Relaxed surfaces of BaSLa9As8Se (R3m)

Miller indices refer to the conventional cell with roughly a = 4.4 Å, c = 107.5 Å. A slab's termination, or an adsorbate's site, needn't be the most stable one. Unless it was free, the lattice is the bulk crystal's, which may come from another functional.

A (11-20) slab with Ba4La2S4 beyond the crystal's formula (As40Ba9La47S9Se5), relaxed in r2SCAN+rVV10:
110
Lattice="7.5631 0 0 2.521 35.7914 0 0 0 33.2663" pbc="T T F"
Ba 7.534 0.303 7.821
S 5.251 1.966 8.132
Ba 3.764 0.034 9.964
S 1.152 1.909 10.162
La 6.288 3.388 10.271
S 4.941 1.86 12.221
As 7.354 5.253 12.235
Se 5.32 33.718 12.184
Ba 2.6 35.613 12.235
As 2.326 8.795 12.313
As 4.925 12.374 12.327
As 7.514 15.951 12.331
As 2.539 19.524 12.331
As 5.123 23.101 12.328
As 7.705 26.682 12.317
As 2.728 30.257 12.301
La 7.858 31.863 12.342
La 2.27 3.515 12.403
La 4.763 7.106 12.449
La 7.403 10.625 12.432
La 2.436 14.177 12.425
La 5.027 17.736 12.424
La 7.617 21.294 12.425
La 2.643 24.842 12.429
La 5.224 28.361 12.419
S 1.193 1.834 14.426
As 3.644 5.258 14.443
La 1.118 7.077 14.432
As 6.158 8.816 14.416
La 3.65 10.616 14.41
As 1.154 12.386 14.41
La 6.224 14.173 14.402
As 3.735 15.952 14.411
La 8.809 17.736 14.402
As 6.32 19.519 14.411
La 3.831 21.298 14.403
As 8.902 23.084 14.412
La 6.411 24.855 14.407
As 3.912 26.647 14.417
La 8.974 28.395 14.409
As 6.463 30.217 14.385
La 3.947 31.904 14.388
Se 8.911 33.663 14.434
Ba 6.327 35.741 14.435
La 6.176 3.561 14.472
S 4.988 1.862 16.633
La 2.407 3.54 16.633
As 7.433 5.231 16.633
La 4.88 7.047 16.633
As 2.368 8.818 16.633
La 7.428 10.606 16.633
As 4.93 12.377 16.633
La 2.443 14.174 16.633
As 7.515 15.947 16.633
La 5.029 17.736 16.633
As 2.54 19.521 16.633
La 7.615 21.297 16.633
As 5.127 23.094 16.633
La 2.634 24.856 16.633
As 7.703 26.671 16.633
La 5.199 28.408 16.633
As 2.691 30.256 16.633
La 7.704 31.872 16.633
Se 5.147 33.716 16.633
Ba 2.531 35.737 16.633
S 1.193 1.834 18.841
La 6.176 3.561 18.794
As 3.644 5.258 18.823
La 1.118 7.077 18.835
As 3.912 26.647 18.849
Se 8.911 33.663 18.833
Ba 6.327 35.741 18.832
As 6.158 8.816 18.85
La 3.65 10.616 18.856
As 1.154 12.386 18.856
La 6.224 14.173 18.865
As 3.735 15.952 18.855
La 8.809 17.736 18.864
As 6.32 19.519 18.856
La 3.831 21.298 18.863
As 8.902 23.084 18.854
La 6.411 24.855 18.859
La 8.974 28.395 18.857
As 6.463 30.217 18.882
La 3.947 31.904 18.879
La 4.763 7.106 20.818
La 7.403 10.625 20.834
La 2.436 14.177 20.842
La 5.027 17.736 20.843
La 7.617 21.294 20.842
La 2.643 24.842 20.837
La 5.224 28.361 20.847
La 2.27 3.515 20.864
As 4.925 12.374 20.94
As 7.514 15.951 20.935
As 2.539 19.524 20.935
As 5.123 23.101 20.938
As 7.705 26.682 20.949
La 7.858 31.863 20.924
S 4.941 1.86 21.045
As 7.354 5.253 21.031
As 2.326 8.795 20.954
As 2.728 30.257 20.965
Ba 2.6 35.613 21.032
Se 5.32 33.718 21.082
La 6.288 3.388 22.996
S 1.152 1.909 23.105
Ba 3.764 0.034 23.302
S 5.251 1.966 25.134
Ba 7.534 0.303 25.446

A (11-20) slab with Ba2La6S4 beyond the crystal's formula (As40Ba7La51S9Se5), relaxed in r2SCAN+rVV10:
112
Lattice="7.5631 0 0 2.521 35.7914 0 0 0 33.2663" pbc="T T F"
Ba 3.654 0.079 10.026
S 1.255 1.821 10.245
La 6.42 3.508 10.402
S 4.114 4.974 10.351
La 5.935 14.433 10.399
La 1.561 17.378 10.399
Se 5.319 33.711 12.089
S 5.075 1.761 12.206
As 5.133 12.409 12.159
As 2.366 19.394 12.161
La 2.535 3.547 12.262
As 7.527 5.181 12.332
La 4.855 6.931 12.314
As 2.476 8.803 12.337
As 7.536 15.898 12.282
As 4.981 22.999 12.318
As 7.61 26.611 12.325
As 2.671 30.212 12.299
Ba 2.643 35.627 12.266
La 7.655 10.517 12.445
La 4.926 17.684 12.448
La 7.398 21.294 12.44
La 2.519 24.812 12.447
La 7.799 31.787 12.422
La 2.58 14.117 12.452
La 5.147 28.316 12.451
S 1.288 1.796 14.426
As 6.3 8.766 14.366
La 3.788 10.534 14.422
As 1.254 12.322 14.434
As 6.265 19.473 14.427
La 3.747 21.261 14.434
As 8.8 23.013 14.398
La 6.311 24.806 14.419
As 3.822 26.582 14.425
La 8.901 28.34 14.426
As 6.398 30.156 14.415
La 3.901 31.852 14.404
Se 8.908 33.631 14.435
Ba 6.363 35.681 14.437
La 6.326 3.472 14.529
As 3.791 5.201 14.468
La 1.263 7.036 14.452
La 6.289 14.104 14.519
As 3.758 15.898 14.472
La 8.79 17.693 14.518
S 5.058 1.78 16.633
La 2.522 3.479 16.633
As 7.576 5.205 16.633
La 5.046 7.011 16.633
As 2.542 8.786 16.633
La 7.559 10.535 16.633
As 5.029 12.305 16.633
La 2.517 14.105 16.633
As 7.539 15.897 16.633
La 5.002 17.686 16.633
As 2.489 19.481 16.633
La 7.526 21.246 16.633
As 5.011 23.011 16.633
La 2.534 24.801 16.633
As 7.611 26.59 16.633
La 5.122 28.357 16.633
As 2.638 30.201 16.633
La 7.665 31.833 16.633
Se 5.137 33.666 16.633
Ba 2.582 35.681 16.633
La 6.326 3.472 18.737
La 6.289 14.104 18.747
La 8.79 17.693 18.749
S 1.288 1.796 18.84
As 3.791 5.201 18.798
La 1.263 7.036 18.814
La 3.788 10.534 18.845
As 1.254 12.322 18.833
As 3.758 15.898 18.794
As 6.265 19.473 18.839
La 3.747 21.261 18.833
La 6.311 24.806 18.847
As 3.822 26.582 18.841
La 8.901 28.34 18.84
Se 8.908 33.631 18.831
Ba 6.363 35.681 18.829
As 6.3 8.766 18.9
As 8.8 23.013 18.869
As 6.398 30.156 18.852
La 3.901 31.852 18.863
La 7.655 10.517 20.821
La 2.58 14.117 20.814
La 4.926 17.684 20.818
La 7.398 21.294 20.826
La 2.519 24.812 20.819
La 5.147 28.316 20.815
La 7.799 31.787 20.845
As 7.527 5.181 20.934
As 2.476 8.803 20.929
As 4.981 22.999 20.948
As 7.61 26.611 20.941
La 2.535 3.547 21.004
La 4.855 6.931 20.952
As 7.536 15.898 20.985
As 2.671 30.212 20.967
Ba 2.643 35.627 21
S 5.075 1.761 21.06
As 5.133 12.409 21.107
As 2.366 19.394 21.106
Se 5.319 33.711 21.178
La 6.42 3.508 22.864
S 4.114 4.974 22.915
La 5.935 14.433 22.867
La 1.561 17.378 22.868
S 1.255 1.821 23.021
Ba 3.654 0.079 23.24

A (11-20) slab with Ba4La2S4Se2 beyond the crystal's formula (As40Ba9La47S9Se7), relaxed in r2SCAN+rVV10:
112
Lattice="7.5631 0 0 2.521 35.7914 0 0 0 33.2663" pbc="T T F"
Ba 7.456 0.107 7.969
S 5.234 1.871 8.141
Se 8.796 33.874 9.942
Ba 3.744 0.004 10.071
S 1.118 1.881 10.154
La 6.261 3.374 10.243
S 4.946 1.868 12.233
As 7.353 5.245 12.203
La 7.943 31.964 12.206
As 2.323 8.799 12.305
As 4.922 12.373 12.326
As 7.512 15.948 12.33
As 2.538 19.522 12.331
As 5.126 23.1 12.33
As 7.717 26.669 12.316
As 2.767 30.227 12.308
Se 5.294 33.722 12.264
Ba 2.589 35.632 12.28
La 2.262 3.526 12.392
La 4.761 7.107 12.433
La 7.4 10.625 12.431
La 2.434 14.173 12.425
La 5.025 17.732 12.424
La 7.616 21.29 12.425
La 2.644 24.839 12.432
La 5.231 28.361 12.417
S 1.213 1.863 14.449
As 3.646 5.262 14.429
La 1.115 7.079 14.421
As 6.155 8.813 14.41
La 3.647 10.613 14.409
As 1.152 12.382 14.411
La 6.222 14.17 14.402
As 3.733 15.949 14.411
La 8.807 17.732 14.402
As 6.319 19.515 14.41
La 3.831 21.294 14.404
As 8.903 23.08 14.413
La 6.414 24.852 14.409
As 3.919 26.647 14.423
La 8.976 28.404 14.392
As 6.488 30.229 14.35
La 3.967 31.896 14.38
Se 8.916 33.658 14.447
La 6.185 3.577 14.47
Ba 6.337 35.754 14.463
S 5.007 1.884 16.633
La 2.418 3.559 16.633
As 7.436 5.244 16.633
La 4.879 7.05 16.633
As 2.365 8.812 16.633
La 7.424 10.601 16.633
As 4.928 12.373 16.633
La 2.441 14.17 16.633
As 7.514 15.944 16.633
La 5.027 17.732 16.633
As 2.54 19.517 16.633
La 7.614 21.292 16.633
As 5.129 23.09 16.633
La 2.633 24.855 16.633
As 7.711 26.674 16.633
La 5.213 28.411 16.633
As 2.698 30.254 16.633
La 7.713 31.858 16.633
Se 5.156 33.712 16.633
Ba 2.544 35.749 16.633
S 1.213 1.863 18.817
La 6.185 3.577 18.797
As 3.646 5.262 18.837
La 1.115 7.079 18.845
As 3.919 26.647 18.843
Se 8.916 33.658 18.82
Ba 6.337 35.754 18.803
As 6.155 8.813 18.856
La 3.647 10.613 18.858
As 1.152 12.382 18.855
La 6.222 14.17 18.865
As 3.733 15.949 18.855
La 8.807 17.732 18.864
As 6.319 19.515 18.856
La 3.831 21.294 18.863
As 8.903 23.08 18.853
La 6.414 24.852 18.858
La 8.976 28.404 18.875
As 6.488 30.229 18.916
La 3.967 31.896 18.887
La 4.761 7.107 20.833
La 7.4 10.625 20.836
La 2.434 14.173 20.841
La 5.025 17.732 20.843
La 7.616 21.29 20.841
La 2.644 24.839 20.834
La 5.231 28.361 20.85
La 2.262 3.526 20.874
As 4.922 12.373 20.941
As 7.512 15.948 20.936
As 2.538 19.522 20.936
As 5.126 23.1 20.936
S 4.946 1.868 21.033
As 2.323 8.799 20.962
As 7.717 26.669 20.95
As 2.767 30.227 20.959
Se 5.294 33.722 21.003
Ba 2.589 35.632 20.986
As 7.353 5.245 21.063
La 7.943 31.964 21.061
La 6.261 3.374 23.023
S 1.118 1.881 23.113
Ba 3.744 0.004 23.196
Se 8.796 33.874 23.325
S 5.234 1.871 25.125
Ba 7.456 0.107 25.297

A (11-20) slab with Ba4La4S4 beyond the crystal's formula (As40Ba9La49S9Se5), relaxed in r2SCAN+rVV10:
112
Lattice="7.5631 0 0 2.521 35.7914 0 0 0 33.2663" pbc="T T F"
Ba 7.568 0.495 7.753
S 5.205 2.02 8.144
Ba 3.74 0.051 9.956
S 1.122 2 10.136
La 6.172 3.489 10.261
La 1.439 6.829 10.413
S 4.984 1.867 12.228
As 2.294 8.779 12.186
Se 5.331 33.735 12.186
Ba 2.608 35.665 12.2
As 7.451 5.294 12.287
As 4.865 12.339 12.318
As 7.472 15.926 12.33
As 2.509 19.507 12.336
As 5.106 23.092 12.334
As 7.697 26.682 12.323
As 2.728 30.261 12.305
La 7.858 31.862 12.347
La 2.387 3.521 12.361
La 4.854 7.005 12.435
La 7.291 10.65 12.433
La 2.384 14.182 12.429
La 4.992 17.735 12.43
La 7.593 21.292 12.431
La 2.631 24.843 12.436
La 5.222 28.363 12.426
S 1.217 1.822 14.423
As 6.178 8.814 14.424
La 3.651 10.618 14.435
As 1.127 12.364 14.398
La 6.193 14.17 14.408
As 3.702 15.938 14.412
La 8.778 17.729 14.404
As 6.294 19.51 14.413
La 3.808 21.293 14.406
As 8.885 23.08 14.414
La 6.398 24.854 14.41
As 3.905 26.647 14.421
La 8.971 28.396 14.413
As 6.466 30.224 14.391
La 3.952 31.909 14.385
Se 8.931 33.679 14.415
Ba 6.348 35.75 14.437
La 6.236 3.53 14.488
As 3.7 5.235 14.474
La 1.155 7.041 14.512
S 5.026 1.841 16.633
La 2.464 3.518 16.633
As 7.48 5.227 16.633
La 4.927 7.033 16.633
As 2.401 8.828 16.633
La 7.424 10.596 16.633
As 4.896 12.36 16.633
La 2.41 14.164 16.633
As 7.478 15.921 16.633
La 4.998 17.732 16.633
As 2.51 19.502 16.633
La 7.593 21.294 16.633
As 5.108 23.084 16.633
La 2.622 24.856 16.633
As 7.695 26.669 16.633
La 5.197 28.411 16.633
As 2.694 30.265 16.633
La 7.716 31.881 16.633
Se 5.163 33.718 16.633
Ba 2.557 35.743 16.633
S 1.217 1.822 18.843
La 6.236 3.53 18.779
As 3.7 5.235 18.793
La 1.155 7.041 18.754
As 6.178 8.814 18.843
La 3.651 10.618 18.832
As 3.905 26.647 18.846
Ba 6.348 35.75 18.829
As 1.127 12.364 18.868
La 6.193 14.17 18.858
As 3.702 15.938 18.854
La 8.778 17.729 18.862
As 6.294 19.51 18.853
La 3.808 21.293 18.86
As 8.885 23.08 18.852
La 6.398 24.854 18.856
La 8.971 28.396 18.853
As 6.466 30.224 18.876
La 3.952 31.909 18.881
Se 8.931 33.679 18.851
La 4.854 7.005 20.832
La 7.291 10.65 20.834
La 2.384 14.182 20.837
La 4.992 17.735 20.836
La 7.593 21.292 20.835
La 2.631 24.843 20.831
La 5.222 28.363 20.84
La 2.387 3.521 20.905
As 4.865 12.339 20.949
As 7.472 15.926 20.936
As 2.509 19.507 20.93
As 5.106 23.092 20.932
As 7.697 26.682 20.943
La 7.858 31.862 20.919
S 4.984 1.867 21.038
As 7.451 5.294 20.98
As 2.728 30.261 20.962
As 2.294 8.779 21.08
Se 5.331 33.735 21.08
Ba 2.608 35.665 21.066
La 1.439 6.829 22.853
La 6.172 3.489 23.005
S 1.122 2 23.131
Ba 3.74 0.051 23.31
S 5.205 2.02 25.122
Ba 7.568 0.495 25.513

A (11-20) slab with Ba4S4Se2 beyond the crystal's formula (As40Ba9La45S9Se7), relaxed in r2SCAN+rVV10:
110
Lattice="7.5631 0 0 2.521 35.7914 0 0 0 33.2663" pbc="T T F"
S 4.807 0.799 7.327
Ba 7.456 0.277 7.79
Ba 3.826 0.066 9.91
Se 8.891 33.81 10.059
S 1.285 1.808 10.234
La 7.939 32.025 12.111
La 2.181 3.5 12.206
Ba 10.071 35.745 12.151
As 2.39 8.845 12.332
As 4.974 12.406 12.326
As 7.546 15.97 12.323
As 2.554 19.532 12.323
As 5.127 23.096 12.327
As 7.71 26.648 12.325
As 2.776 30.163 12.323
Se 5.297 33.657 12.271
S 4.764 1.907 12.397
As 7.31 5.324 12.364
La 4.889 7.13 12.411
La 7.471 10.66 12.413
La 2.481 14.203 12.409
La 5.051 17.749 12.41
La 7.62 21.295 12.411
La 2.631 24.837 12.416
La 5.212 28.361 12.403
La 3.96 31.896 14.331
La 6.129 3.579 14.361
As 3.637 5.299 14.399
La 1.135 7.098 14.395
As 6.196 8.872 14.417
La 3.693 10.651 14.402
As 1.198 12.424 14.405
La 6.262 14.2 14.399
As 3.766 15.974 14.405
La 1.269 17.749 14.398
As 6.335 19.525 14.405
La 3.839 21.299 14.4
As 8.903 23.075 14.407
La 6.408 24.849 14.405
As 3.906 26.631 14.42
La 8.963 28.405 14.381
As 6.469 30.209 14.367
Se 8.913 33.678 14.448
Ba 6.272 35.725 14.41
S 1.168 1.92 14.46
S 4.936 1.871 16.633
La 2.383 3.633 16.633
As 7.423 5.238 16.633
La 4.913 7.107 16.633
As 2.401 8.848 16.633
La 7.48 10.654 16.633
As 4.972 12.414 16.633
La 2.483 14.203 16.633
As 7.546 15.971 16.633
La 5.05 17.749 16.633
As 2.556 19.529 16.633
La 7.618 21.295 16.633
As 5.129 23.086 16.633
La 2.62 24.849 16.633
As 7.7 26.659 16.633
La 5.194 28.398 16.633
As 2.677 30.255 16.633
La 7.708 31.841 16.633
Se 5.112 33.692 16.633
Ba 10.063 35.76 16.633
S 1.168 1.92 18.807
As 6.196 8.872 18.849
As 3.906 26.631 18.847
Se 8.913 33.678 18.818
La 6.129 3.579 18.906
As 3.637 5.299 18.868
La 1.135 7.098 18.871
La 3.693 10.651 18.864
As 1.198 12.424 18.861
La 6.262 14.2 18.867
As 3.766 15.974 18.862
La 1.269 17.749 18.868
As 6.335 19.525 18.861
La 3.839 21.299 18.866
As 8.903 23.075 18.859
La 6.408 24.849 18.862
La 8.963 28.405 18.885
As 6.469 30.209 18.899
La 3.96 31.896 18.936
Ba 6.272 35.725 18.856
La 2.631 24.837 20.85
S 4.764 1.907 20.869
As 7.31 5.324 20.902
La 4.889 7.13 20.856
As 2.39 8.845 20.935
La 7.471 10.66 20.854
As 4.974 12.406 20.941
La 2.481 14.203 20.857
As 7.546 15.97 20.944
La 5.051 17.749 20.856
As 2.554 19.532 20.944
La 7.62 21.295 20.855
As 5.127 23.096 20.94
As 7.71 26.648 20.941
La 5.212 28.361 20.863
As 2.776 30.163 20.943
Se 5.297 33.657 20.995
La 2.181 3.5 21.06
Ba 10.071 35.745 21.115
La 7.939 32.025 21.156
S 1.285 1.808 23.032
Se 8.891 33.81 23.207
Ba 3.826 0.066 23.356
Ba 7.456 0.277 25.476
S 4.807 0.799 25.939
